Relaxed structures: P41212 Ti5Si4(100) on R-3m NaHoS2(0001)

1 cell of Ti5Si4(100) on 6 of NaHoS2(0001), with [010] along [1-100]; the film is strained by +2.0% and −2.9% in the plane and +0.2% along its normal. The learned potential PET-MAD placed the film on the substrate, for up to three pairs of terminations. DFT then relaxed up to 6 Å on each side of the interface, with the rest of the substrate held and the rest of the film rigid, and the same atoms of each slab alone.

The interface (18 Ho, 18 Na, 36 S, 32 Si and 40 Ti atoms), relaxed in r2SCAN+rVV10:
144
Lattice="-5.8987 -3.4056 0 5.8987 -10.2168 0 0 0 46.08" pbc="T T F"
Na 1.938 -10.233 6.564
Na -0.028 -6.828 6.564
Na -1.995 -3.422 6.564
S 1.955 -7.953 7.921
S -0.011 -4.547 7.921
S -1.977 -1.142 7.921
S 0.005 -11.347 7.978
S -1.961 -7.942 7.978
S -3.928 -4.536 7.978
Ho 3.949 -9.074 9.446
Ho 1.983 -5.668 9.446
Ho 0.017 -2.263 9.446
Ho -0.022 -9.094 9.505
Ho -1.988 -5.688 9.505
Ho -3.954 -2.283 9.505
S 1.986 -10.204 10.995
S 0.019 -6.798 10.995
S 3.911 -6.823 10.998
S -1.947 -3.392 10.995
S 1.945 -3.417 10.998
S -0.021 -0.011 10.998
Na 0 -11.352 12.776
Na -1.966 -7.946 12.776
Na 1.966 -7.946 12.776
Na -3.932 -4.541 12.776
Na 0 -4.541 12.776
Na -1.966 -1.135 12.776
S 0 -9.082 14.545
S 3.933 -9.082 14.545
S -1.966 -5.676 14.545
S 1.966 -5.676 14.545
S -3.932 -2.27 14.545
S 0 -2.27 14.545
Ho 1.966 -10.217 16.051
Ho 0 -6.811 16.051
Ho 3.932 -6.811 16.051
Ho -1.966 -3.406 16.051
Ho 1.966 -3.406 16.051
Ho 0 0 16.051
S 0 -11.352 17.557
S -1.966 -7.946 17.557
S 1.966 -7.946 17.557
S -3.932 -4.541 17.557
S 0 -4.541 17.557
S -1.966 -1.135 17.557
Na 0 -9.082 19.326
Na 3.932 -9.082 19.326
Na -1.966 -5.676 19.326
Na 1.966 -5.676 19.326
Na -3.932 -2.27 19.326
Na 0 -2.27 19.326
S 1.885 -10.191 21.128
S 5.871 -10.194 21.052
S -3.883 -6.842 21.087
S -1.951 -3.435 21.051
S -0.035 -6.844 21.164
S 3.911 -6.819 21.158
Ho -1.981 -1.145 22.513
Ho -0.073 -11.418 22.627
Ho 1.96 -7.935 22.641
Ho -3.929 -4.573 22.552
Ho 0.034 -4.518 22.621
Ho -1.999 -7.931 22.689
S -3.957 -2.338 23.901
S 0.011 -2.208 23.926
S 1.991 -5.665 24.048
S -0.089 -9.181 24.255
S 3.795 -9.12 24.288
S -1.909 -5.612 24.29
Na 1.818 -10.632 25.525
Na -1.939 -2.873 25.499
Na 0.341 -6.871 25.626
Ti -0.748 -9.758 26.705
Si -4.52 -5.561 26.937
Ti 3.4 -8.74 27.041
Ti -1.993 -5.395 26.972
Si 0.797 -4.38 27.179
Si 0.047 -12.057 27.39
Si 3.187 -11.456 27.896
Si -1.475 -7.625 27.887
Ti 2.653 -6.047 27.987
Si 0.94 -8.296 28.109
Ti -0.714 -2.741 28.252
Ti -4.062 -3.584 28.374
Si -1.342 -10.852 28.946
Ti 0.054 -5.925 29.068
Ti 1.268 -10.653 29.345
Ti 4.739 -9.955 29.255
Ti -3.498 -6.643 29.288
Si -1.974 -4.492 29.487
Ti 2.368 -7.861 30.156
Si 0.368 -1.633 30.171
Ti -1.156 -8.664 30.29
Ti -2.347 -2.117 30.392
Si 0.965 -12.957 30.609
Si 1.951 -5.362 30.598
Si -1.466 -6.117 31.155
Si 3.209 -9.978 31.253
Ti -0.86 -11.457 31.436
Ti -0.08 -3.771 31.504
Si 0.924 -9.331 31.646
Ti -3.473 -4.538 31.561
Si 3.174 -6.585 32.264
Ti 1.727 -11.629 32.535
Ti -0.598 -0.662 32.544
Ti -2.941 -7.504 32.59
Ti 0.524 -6.833 32.578
Si -2.133 -2.844 32.859
Si -4.485 -5.667 33.518
Ti -0.595 -9.66 33.556
Ti 2.951 -8.82 33.6
Ti -1.777 -5.188 33.705
Si 0.789 -4.573 33.877
Si -0.206 -12.176 33.954
Si 3.277 -11.377 34.522
Si -1.415 -7.529 34.549
Ti 2.655 -6.038 34.726
Ti -4.047 -3.509 34.849
Ti -0.636 -2.769 34.905
Si 0.891 -8.145 34.961
Si -1.395 -10.913 35.636
Ti -3.51 -6.617 35.792
Ti 0.009 -5.907 35.861
Ti 1.259 -10.662 35.959
Ti 4.733 -9.991 35.965
Si -2.027 -4.446 36.181
Si 0.465 -1.63 36.801
Ti -1.125 -8.665 36.893
Ti 2.36 -7.813 36.937
Ti -2.322 -2.083 37.023
Si 1 -12.907 37.241
Si 2.018 -5.274 37.158
Si -1.621 -6.203 37.829
Ti -0.128 -3.862 37.946
Si 3.199 -9.936 38.028
Ti -0.842 -11.409 38.161
Ti -3.418 -4.439 38.343
Si 0.86 -9.428 38.442
Ti 0.649 -6.631 38.824
Si 3.231 -6.298 38.929
Ti -0.524 -0.694 38.93
Ti 1.869 -11.782 39.244
Ti -3.415 -7.301 39.153
Si -1.847 -2.807 39.553

The strained slab of P41212 Ti5Si4(100) alone (32 Si and 40 Ti atoms), relaxed in r2SCAN+rVV10:
72
Lattice="-5.8987 -3.4056 0 5.8987 -10.2168 0 0 0 25.92" pbc="T T F"
Ti -0.673 -9.772 6.613
Si -4.292 -5.69 6.641
Ti -1.793 -5.094 6.799
Si 0.829 -4.462 6.818
Ti 3.153 -8.903 7.048
Si -0.053 -12.147 7.079
Si -1.553 -7.536 7.463
Si 3.088 -11.553 7.562
Ti 2.647 -6.069 7.748
Si 0.83 -8.226 7.908
Ti -0.669 -2.686 7.869
Ti -4.111 -3.657 8.089
Si -1.375 -10.899 8.707
Ti 0.021 -5.903 8.814
Ti 4.677 -10.014 8.987
Ti 1.229 -10.674 9.069
Ti -3.471 -6.629 9.054
Si -1.956 -4.433 9.243
Ti 2.337 -7.873 9.893
Si 0.34 -1.658 9.892
Ti -1.177 -8.653 9.96
Ti -2.379 -2.114 10.12
Si 0.93 -12.975 10.33
Si 1.942 -5.363 10.321
Si -1.483 -6.118 10.889
Si 3.179 -9.983 10.999
Ti -0.88 -11.47 11.18
Ti -0.092 -3.773 11.245
Ti -3.494 -4.543 11.287
Si 0.883 -9.342 11.369
Si 3.151 -6.594 11.996
Ti 1.703 -11.637 12.268
Ti -2.965 -7.512 12.322
Ti 0.501 -6.841 12.31
Ti -0.621 -0.671 12.277
Si -2.157 -2.853 12.592
Ti -0.619 -9.668 13.288
Ti 2.928 -8.828 13.332
Si -4.508 -5.675 13.251
Ti -1.801 -5.196 13.438
Si 0.765 -4.581 13.609
Si -0.229 -12.185 13.687
Si 3.254 -11.385 14.255
Si -1.438 -7.538 14.281
Ti 2.631 -6.046 14.459
Ti -4.07 -3.518 14.582
Ti -0.66 -2.777 14.638
Si 0.868 -8.154 14.694
Si -1.418 -10.922 15.369
Ti -3.533 -6.625 15.525
Ti -0.014 -5.915 15.594
Ti 1.235 -10.671 15.691
Ti 4.709 -10 15.698
Si -2.051 -4.454 15.914
Si 0.442 -1.639 16.534
Ti -1.149 -8.674 16.626
Ti 2.337 -7.822 16.669
Ti -2.345 -2.091 16.756
Si 1.994 -5.283 16.891
Si 0.976 -12.916 16.973
Si -1.644 -6.212 17.561
Ti -0.151 -3.87 17.678
Si 3.175 -9.944 17.761
Ti -0.866 -11.418 17.894
Ti -3.442 -4.447 18.076
Si 0.836 -9.436 18.175
Ti 0.626 -6.64 18.557
Si 3.208 -6.306 18.662
Ti -0.547 -0.703 18.663
Ti -3.438 -7.309 18.886
Ti 1.845 -11.79 18.977
Si -1.87 -2.815 19.285

The interface (18 Ho, 18 Na, 36 S, 32 Si and 40 Ti atoms), relaxed in r2SCAN+rVV10:
144
Lattice="-5.8987 -3.4056 0 5.8987 -10.2168 0 0 0 48" pbc="T T F"
Na 1.938 -10.233 6.995
Na -0.028 -6.828 6.995
Na -1.995 -3.422 6.995
S 0.005 -11.347 8.41
S 1.955 -7.953 8.353
S -1.961 -7.942 8.41
S -3.928 -4.536 8.41
S -0.011 -4.547 8.353
S -1.977 -1.142 8.353
Ho -0.022 -9.094 9.937
Ho 3.949 -9.074 9.878
Ho -1.988 -5.688 9.937
Ho 1.983 -5.668 9.878
Ho -3.954 -2.283 9.937
Ho 0.017 -2.263 9.878
S 1.986 -10.204 11.427
S 0.019 -6.798 11.427
S 3.911 -6.823 11.43
S -1.947 -3.392 11.427
S 1.945 -3.417 11.43
S -0.021 -0.011 11.43
Na 0 -11.352 13.208
Na -1.966 -7.946 13.208
Na 1.966 -7.946 13.208
Na -3.932 -4.541 13.208
Na 0 -4.541 13.208
Na -1.966 -1.135 13.208
S 0 -9.082 14.977
S 3.933 -9.082 14.977
S -1.966 -5.676 14.977
S 1.966 -5.676 14.977
S -3.932 -2.27 14.977
S 0 -2.27 14.977
Ho 1.966 -10.217 16.483
Ho 0 -6.811 16.483
Ho 3.932 -6.811 16.483
Ho -1.966 -3.406 16.483
Ho 1.966 -3.406 16.483
Ho 0 0 16.483
S 0 -11.352 17.988
S -1.966 -7.946 17.988
S 1.966 -7.946 17.988
S -3.932 -4.541 17.988
S 0 -4.541 17.988
S -1.966 -1.135 17.988
Na 0 -9.082 19.758
Na 3.932 -9.082 19.758
Na -1.966 -5.676 19.758
Na 1.966 -5.676 19.758
Na -3.932 -2.27 19.758
Na 0 -2.27 19.758
S -0.008 -6.846 21.446
S 3.96 -6.871 21.513
S 1.947 -3.378 21.463
S -0.015 -13.59 21.628
S 2.006 -10.247 21.626
S -2.038 -3.36 21.584
Ho -2.039 -7.992 22.976
Ho 1.928 -7.883 22.99
Ho -0.003 -4.578 22.962
Ho 0.011 -11.309 23.097
Ho -3.968 -4.604 23.059
Ho -1.923 -1.142 23.156
S -1.954 -5.795 24.418
S -0.085 -8.986 24.48
S 1.925 -5.691 24.454
S 0.024 -2.363 24.474
S 4.024 -9.006 24.678
S 1.904 -12.428 24.832
Na 1.861 -9.788 25.816
Na -1.994 -3.759 25.815
Na 0.074 -6.718 26.3
Ti 4.7 -9.259 27.157
Si -1.225 -1.561 27.197
Ti 2.116 -12.033 27.551
Si 3.214 -7.331 28.253
Ti -4.915 -4.572 28.281
Ti -0.189 -10.169 28.449
Si 2.444 -9.596 28.541
Ti -1.139 -3.563 28.78
Si 1.587 -3.548 28.819
Si 0.184 -12.551 29.273
Si -1.103 -6.388 29.274
Ti 1.008 -7.777 29.638
Ti 4.296 -11.074 29.652
Ti -2.485 -8.726 29.825
Si -3.416 -3.066 29.781
Si 0.33 -2.318 30.475
Ti 1.692 -10.946 30.622
Ti 4.058 -8.294 30.693
Ti 0.454 -4.851 30.719
Ti -2.973 -5.521 30.8
Si -0.318 -9.507 30.965
Si 2.003 -6.715 31.644
Ti -5.433 -3.481 31.746
Ti -1.87 -2.69 31.692
Ti -0.706 -7.173 31.858
Si 3.603 -10.377 32.112
Si -3.3 -7.811 32.078
Si 0.169 -11.162 32.648
Si -1.045 -4.827 32.744
Ti 0.787 -2.906 32.946
Ti -1.831 -9.59 33.04
Ti 1.562 -8.822 33
Si -3.357 -4.21 33.1
Si -1.078 -1.422 33.758
Ti -2.525 -6.466 34.029
Ti 1.049 -5.716 34.038
Ti 2.171 -11.886 34.072
Ti 4.604 -9.152 34.084
Si -0.486 -7.898 34.353
Si 3.061 -7.315 35.012
Ti -4.847 -4.497 35.049
Ti -1.3 -3.657 35.093
Ti -0.13 -10.242 35.199
Si 2.441 -9.625 35.371
Si 1.426 -3.614 35.451
Si 0.256 -12.559 36.027
Si -0.967 -6.22 36.009
Ti 4.31 -11.08 36.239
Ti -2.396 -8.572 36.335
Ti 1.011 -7.831 36.408
Si -3.353 -2.979 36.456
Si 0.21 -2.369 37.13
Ti 4.024 -8.28 37.293
Ti 1.741 -10.931 37.413
Ti -3.012 -5.551 37.4
Ti 0.47 -4.841 37.474
Si -0.376 -9.531 37.673
Si 2.097 -6.722 38.344
Ti -5.293 -3.52 38.259
Ti -0.687 -7.142 38.513
Ti -1.98 -2.614 38.461
Si -3.255 -7.777 38.718
Si 3.85 -10.318 38.799
Si 0.011 -11.282 39.277
Ti 1.44 -8.952 39.446
Si -1.12 -4.748 39.528
Ti 0.751 -2.864 39.62
Ti -1.723 -9.506 39.84
Si -3.455 -4.36 39.854
Ti 1.057 -5.679 40.41
Ti -2.446 -6.645 40.718
Si -0.22 -7.814 41.033

The strained slab of P41212 Ti5Si4(100) alone (32 Si and 40 Ti atoms), relaxed in r2SCAN+rVV10:
72
Lattice="-5.8987 -3.4056 0 5.8987 -10.2168 0 0 0 28" pbc="T T F"
Si -1.32 -1.651 6.948
Ti 4.676 -9.358 7.329
Ti 2.091 -11.874 7.622
Si 3.229 -7.317 8.215
Ti -5.021 -4.577 8.181
Ti -0.184 -10.201 8.408
Si 2.398 -9.528 8.52
Ti -1.1 -3.619 8.595
Si 1.576 -3.538 8.762
Si -1.172 -6.408 9.246
Si 0.186 -12.574 9.31
Ti 4.263 -11.099 9.519
Ti 0.963 -7.712 9.558
Si -3.4 -3.101 9.681
Ti -2.488 -8.715 9.774
Si 0.281 -2.333 10.386
Ti 1.687 -10.968 10.579
Ti 0.422 -4.859 10.646
Ti 4.041 -8.289 10.656
Ti -3.017 -5.531 10.747
Si -0.322 -9.504 10.907
Si 1.986 -6.717 11.584
Ti -1.897 -2.698 11.635
Ti -5.457 -3.508 11.705
Ti -0.721 -7.181 11.814
Si 3.601 -10.389 12.039
Si -3.323 -7.818 12.023
Si 0.154 -11.168 12.598
Si -1.069 -4.834 12.681
Ti 1.55 -8.825 12.948
Ti 0.76 -2.912 12.876
Ti -1.849 -9.598 12.98
Si -3.377 -4.219 13.043
Si -1.098 -1.431 13.7
Ti 2.151 -11.895 14.014
Ti 4.584 -9.161 14.026
Ti -2.546 -6.474 13.971
Ti 1.029 -5.725 13.98
Si -0.507 -7.907 14.296
Si 3.041 -7.323 14.955
Ti -4.868 -4.505 14.992
Ti -1.321 -3.666 15.036
Ti -0.151 -10.25 15.142
Si 2.421 -9.634 15.314
Si 1.405 -3.622 15.394
Si 0.235 -12.568 15.97
Si -0.987 -6.229 15.952
Ti 4.29 -11.088 16.182
Ti -2.417 -8.58 16.278
Ti 0.99 -7.84 16.351
Si -3.373 -2.988 16.399
Si 0.189 -2.377 17.073
Ti 4.004 -8.288 17.236
Ti -3.033 -5.56 17.343
Ti 1.721 -10.939 17.355
Ti 0.449 -4.849 17.416
Si -0.396 -9.539 17.616
Ti -5.313 -3.528 18.201
Si 2.076 -6.731 18.287
Ti -2 -2.623 18.404
Ti -0.708 -7.151 18.456
Si 3.83 -10.326 18.742
Si -3.275 -7.785 18.661
Si -0.01 -11.291 19.22
Ti 1.42 -8.96 19.389
Si -1.14 -4.756 19.471
Ti 0.73 -2.873 19.563
Ti -1.744 -9.515 19.782
Si -3.476 -4.368 19.797
Ti 1.037 -5.687 20.353
Ti -2.467 -6.653 20.661
Si -0.241 -7.822 20.975

The interface (18 Ho, 18 Na, 36 S, 32 Si and 40 Ti atoms), relaxed in r2SCAN+rVV10:
144
Lattice="-5.8987 -3.4056 0 5.8987 -10.2168 0 0 0 46.08" pbc="T T F"
Na 1.938 -10.233 6.639
Na -0.028 -6.828 6.639
Na -1.995 -3.422 6.639
S 1.955 -7.953 7.996
S -0.011 -4.547 7.996
S -1.977 -1.142 7.996
S 0.005 -11.347 8.053
S -1.961 -7.942 8.053
S -3.928 -4.536 8.053
Ho 3.949 -9.074 9.521
Ho 1.983 -5.668 9.521
Ho 0.017 -2.263 9.521
Ho -0.022 -9.094 9.58
Ho -1.988 -5.688 9.58
Ho -3.954 -2.283 9.58
S 1.986 -10.204 11.07
S 0.019 -6.798 11.07
S 3.911 -6.823 11.073
S -1.947 -3.392 11.07
S 1.945 -3.417 11.073
S -0.021 -0.011 11.073
Na 0 -11.352 12.851
Na -1.966 -7.946 12.851
Na 1.966 -7.946 12.851
Na -3.932 -4.541 12.851
Na 0 -4.541 12.851
Na -1.966 -1.135 12.851
S 0 -9.082 14.62
S 3.933 -9.082 14.62
S -1.966 -5.676 14.62
S 1.966 -5.676 14.62
S -3.932 -2.27 14.62
S 0 -2.27 14.62
Ho 1.966 -10.217 16.126
Ho 0 -6.811 16.126
Ho 3.932 -6.811 16.126
Ho -1.966 -3.406 16.126
Ho 1.966 -3.406 16.126
Ho 0 0 16.126
S 0 -11.352 17.632
S -1.966 -7.946 17.632
S 1.966 -7.946 17.632
S -3.932 -4.541 17.632
S 0 -4.541 17.632
S -1.966 -1.135 17.632
Na 0 -9.082 19.401
Na 3.932 -9.082 19.401
Na -1.966 -5.676 19.401
Na 1.966 -5.676 19.401
Na -3.932 -2.27 19.401
Na 0 -2.27 19.401
S 0.001 -13.618 21.088
S -1.908 -3.442 21.126
S -1.968 -10.178 21.203
S 1.968 -10.162 21.164
S 1.942 -3.483 21.192
S -0.05 -6.838 21.281
Ho -3.92 -4.586 22.501
Ho -0.008 -11.332 22.644
Ho -1.916 -1.116 22.581
Ho 1.996 -7.916 22.74
Ho -2.008 -7.964 22.807
Ho -0.022 -4.56 22.775
S -3.89 -2.331 23.824
S 4.016 -9.05 24.167
S 1.951 -5.682 24.178
S -2.135 -5.631 24.258
S -0.093 -2.276 24.328
S 0.069 -9.125 24.386
Na 2.335 -10.544 25.31
Na -0.094 -6.603 25.608
Na -4.125 -4.059 25.682
Ti -0.589 -2.774 26.891
Si 0.5 -12.061 26.97
Ti 0.312 -9.568 27.052
Ti 3.903 -8.773 27.351
Si 1.041 -4.622 27.471
Ti -3.225 -6.047 27.628
Ti 2.729 -11.57 28.121
Si -1.048 -7.569 28.112
Ti 1.51 -7.035 28.275
Si -1.812 -9.843 28.362
Ti -5.383 -3.922 28.456
Si -2.51 -3.785 28.479
Si 1.886 -9.39 29.064
Si 0.639 -3.05 29.171
Ti 0.077 -11.304 29.417
Ti -3.218 -8.043 29.482
Ti -0.706 -5.426 29.517
Si 4.199 -10.068 29.579
Si -3.914 -2.558 30.211
Ti 3.375 -7.78 30.436
Ti -0.141 -8.512 30.489
Ti -3.677 -5.043 30.506
Ti -1.31 -2.328 30.57
Si 1.359 -6.335 30.802
Si -2.178 -6.919 31.445
Ti -0.175 -13.128 31.502
Ti 2.166 -10.534 31.512
Ti 1.008 -3.975 31.666
Si -1.568 -4.614 31.85
Si -0.584 -10.604 31.898
Si 1.862 -7.985 32.458
Si 0.668 -1.633 32.536
Ti -3.409 -3.135 32.709
Ti -2.617 -9.047 32.815
Ti -0.132 -6.391 32.858
Si -1.644 -1.028 32.895
Si 0.635 -11.863 33.552
Ti -3.137 -5.94 33.833
Ti -0.812 -3.284 33.823
Ti 0.419 -9.376 33.878
Ti 3.884 -8.705 33.866
Si 1.226 -4.716 34.148
Ti 2.767 -11.558 34.834
Si -1.144 -7.528 34.779
Ti 1.581 -7.059 34.946
Ti -5.488 -3.899 34.882
Si -1.745 -9.844 35.144
Si -2.757 -3.864 35.254
Si 1.965 -9.384 35.799
Si 0.774 -3.05 35.826
Ti 0.116 -11.31 36.014
Si 4.254 -10.027 36.234
Ti -3.155 -8.051 36.223
Ti -0.691 -5.386 36.153
Si -3.992 -2.616 36.892
Ti -0.171 -8.508 37.06
Ti 3.446 -7.758 37.147
Ti -1.32 -2.395 37.104
Ti -3.69 -5.058 37.329
Si 1.334 -6.357 37.414
Ti 2.291 -10.585 38.02
Ti -0.256 -13.096 38.243
Si -2.092 -6.927 38.21
Ti 1.063 -4.028 38.385
Si -0.355 -10.559 38.56
Si -1.456 -4.512 38.635
Si 1.747 -8.13 39.043
Ti 3.211 -5.864 39.086
Ti -3.476 -3.078 39.328
Si 0.52 -1.655 39.268
Ti 0.008 -6.399 39.504
Si -1.764 -1.188 39.51

The strained slab of P41212 Ti5Si4(100) alone (32 Si and 40 Ti atoms), relaxed in r2SCAN+rVV10:
72
Lattice="-5.8987 -3.4056 0 5.8987 -10.2168 0 0 0 25.92" pbc="T T F"
Si 0.419 -12.128 6.563
Ti 0.452 -9.628 6.929
Ti -0.776 -2.78 7.052
Ti 3.828 -8.804 7.222
Si 0.967 -4.588 7.231
Ti -3.323 -5.971 7.372
Si -1.058 -7.548 7.747
Ti 2.613 -11.568 7.821
Ti 1.49 -7.05 8.005
Si -1.798 -9.832 8.11
Ti -5.372 -3.909 8.205
Si -2.613 -3.785 8.358
Si 1.883 -9.395 8.927
Si 0.672 -3.057 9.022
Ti 0.063 -11.333 9.132
Ti -3.206 -8.036 9.219
Ti -0.731 -5.423 9.256
Si 4.176 -10.132 9.359
Si -3.938 -2.547 10.001
Ti -0.175 -8.505 10.229
Ti 3.385 -7.779 10.203
Ti -3.679 -5.039 10.322
Ti -1.319 -2.35 10.362
Si 1.351 -6.34 10.551
Si -2.177 -6.933 11.21
Ti -0.188 -13.139 11.274
Ti 2.165 -10.545 11.316
Ti 1.018 -3.99 11.451
Si -1.558 -4.627 11.624
Si -0.572 -10.608 11.653
Si 1.861 -7.996 12.234
Si 0.667 -1.644 12.313
Ti -3.411 -3.146 12.486
Ti -2.618 -9.057 12.591
Ti -0.133 -6.402 12.634
Si -1.645 -1.039 12.671
Si 0.633 -11.873 13.329
Ti 3.882 -8.715 13.643
Ti -3.138 -5.951 13.609
Ti -0.814 -3.295 13.6
Ti 0.417 -9.386 13.655
Si 1.225 -4.727 13.924
Ti 2.766 -11.569 14.61
Si -1.146 -7.539 14.556
Ti 1.58 -7.07 14.723
Ti -5.489 -3.909 14.658
Si -1.747 -9.854 14.921
Si -2.758 -3.874 15.03
Si 1.963 -9.395 15.575
Si 0.773 -3.061 15.603
Ti 0.115 -11.32 15.79
Ti -0.692 -5.397 15.929
Si 4.252 -10.038 16.011
Ti -3.156 -8.062 16
Si -3.993 -2.626 16.668
Ti -0.173 -8.519 16.837
Ti 3.445 -7.769 16.923
Ti -1.322 -2.406 16.88
Ti -3.692 -5.069 17.105
Si 1.332 -6.368 17.19
Ti 2.29 -10.595 17.796
Ti -0.258 -13.107 18.02
Si -2.094 -6.937 17.987
Ti 1.062 -4.039 18.161
Si -0.356 -10.57 18.336
Si -1.457 -4.522 18.412
Si 1.745 -8.14 18.82
Ti 3.21 -5.875 18.863
Si 0.519 -1.666 19.044
Ti -3.478 -3.089 19.105
Ti 0.007 -6.41 19.281
Si -1.766 -1.198 19.286
